Relaxed surfaces of Sr2NiO3 (P42/mmc)

Miller indices refer to the conventional cell with roughly a = 3.7 Å, c = 12.3 Å. A slab's termination, or an adsorbate's site, needn't be the most stable one. Unless it was free, the lattice is the bulk crystal's, which may come from another functional.

A (001) slab (2 Ni, 6 O and 4 Sr atoms), relaxed in r2SCAN:
12
Lattice="3.701 0 0 0 3.701 0 0 0 25.429" pbc="T T F"
O 0 1.85 7.701
Sr 1.85 0 7.8
O 0 0 9.585
Ni 0 1.85 9.601
Sr 1.85 0 11.415
O 0 1.85 11.518
O 1.85 0 13.911
Sr 0 1.85 14.014
O 0 0 15.844
Ni 1.85 0 15.828
Sr 0 1.85 17.629
O 1.85 0 17.728

A (110) slab (16 Ni, 48 O and 32 Sr atoms), relaxed in r2SCAN:
96
Lattice="10.468 0 0 0 12.4261 0 0 0 25.868" pbc="T T F"
O 10.194 0 8.091
O 5.508 6.213 8.091
O 6.439 1.819 8.972
Sr 3.867 1.911 9.046
Sr 9.148 1.865 8.974
Sr 1.367 4.302 9.046
Sr 6.554 4.348 8.974
O 9.263 4.394 8.972
O 9.263 8.033 8.972
Sr 1.367 8.124 9.046
Sr 6.554 8.078 8.974
Sr 3.867 10.515 9.046
O 6.439 10.607 8.972
Sr 9.148 10.562 8.974
Ni 1.218 0 9.086
Ni 6.628 0 9.094
O 1.265 1.93 9.135
O 3.969 4.283 9.135
Ni 4.016 6.213 9.086
Ni 9.074 6.213 9.094
O 3.969 8.143 9.135
O 1.265 10.496 9.135
O 2.826 0 10.123
O 2.408 6.213 10.123
O 7.612 0 10.599
O 8.09 6.213 10.599
Ni 3.944 0 11.585
Ni 9.165 0 11.589
Sr 1.329 1.783 11.617
O 3.921 1.918 11.589
O 9.16 1.907 11.581
O 1.313 4.295 11.589
O 6.542 4.306 11.581
Sr 3.905 4.43 11.617
Ni 1.29 6.213 11.585
Ni 6.537 6.213 11.589
Sr 3.905 7.996 11.617
O 1.313 8.131 11.589
O 6.542 8.12 11.581
O 3.921 10.509 11.589
O 9.16 10.519 11.581
Sr 1.329 10.643 11.617
Sr 6.486 1.835 11.679
Sr 9.216 4.378 11.679
Sr 9.216 8.048 11.679
Sr 6.486 10.591 11.679
O 0.076 0 12.848
O 5.158 6.213 12.848
O 5.158 0 13.02
O 0.076 6.213 13.02
Sr 9.216 1.835 14.189
Sr 6.486 4.378 14.189
Sr 6.486 8.048 14.189
Sr 9.216 10.591 14.189
Ni 1.29 0 14.283
Ni 6.537 0 14.279
Sr 3.905 1.783 14.251
O 1.313 1.918 14.279
O 6.542 1.907 14.287
O 3.921 4.295 14.279
O 9.16 4.306 14.287
Sr 1.329 4.43 14.251
Ni 3.944 6.213 14.283
Ni 9.165 6.213 14.279
Sr 1.329 7.996 14.251
O 3.921 8.131 14.279
O 9.16 8.12 14.287
O 1.313 10.509 14.279
O 6.542 10.519 14.287
Sr 3.905 10.643 14.251
O 8.09 0 15.269
O 7.612 6.213 15.269
O 2.408 0 15.745
O 2.826 6.213 15.745
O 3.969 1.93 16.733
O 1.265 4.283 16.733
O 1.265 8.143 16.733
O 3.969 10.496 16.733
Ni 4.016 0 16.782
Ni 9.074 0 16.774
Sr 1.367 1.911 16.822
Sr 3.867 4.302 16.822
Ni 1.218 6.213 16.782
Ni 6.628 6.213 16.774
Sr 3.867 8.124 16.822
Sr 1.367 10.515 16.822
O 9.263 1.819 16.896
Sr 6.554 1.865 16.894
Sr 9.148 4.348 16.894
O 6.439 4.394 16.896
O 6.439 8.033 16.896
Sr 9.148 8.078 16.894
Sr 6.554 10.562 16.894
O 9.263 10.607 16.896
O 5.508 0 17.777
O 10.194 6.213 17.777
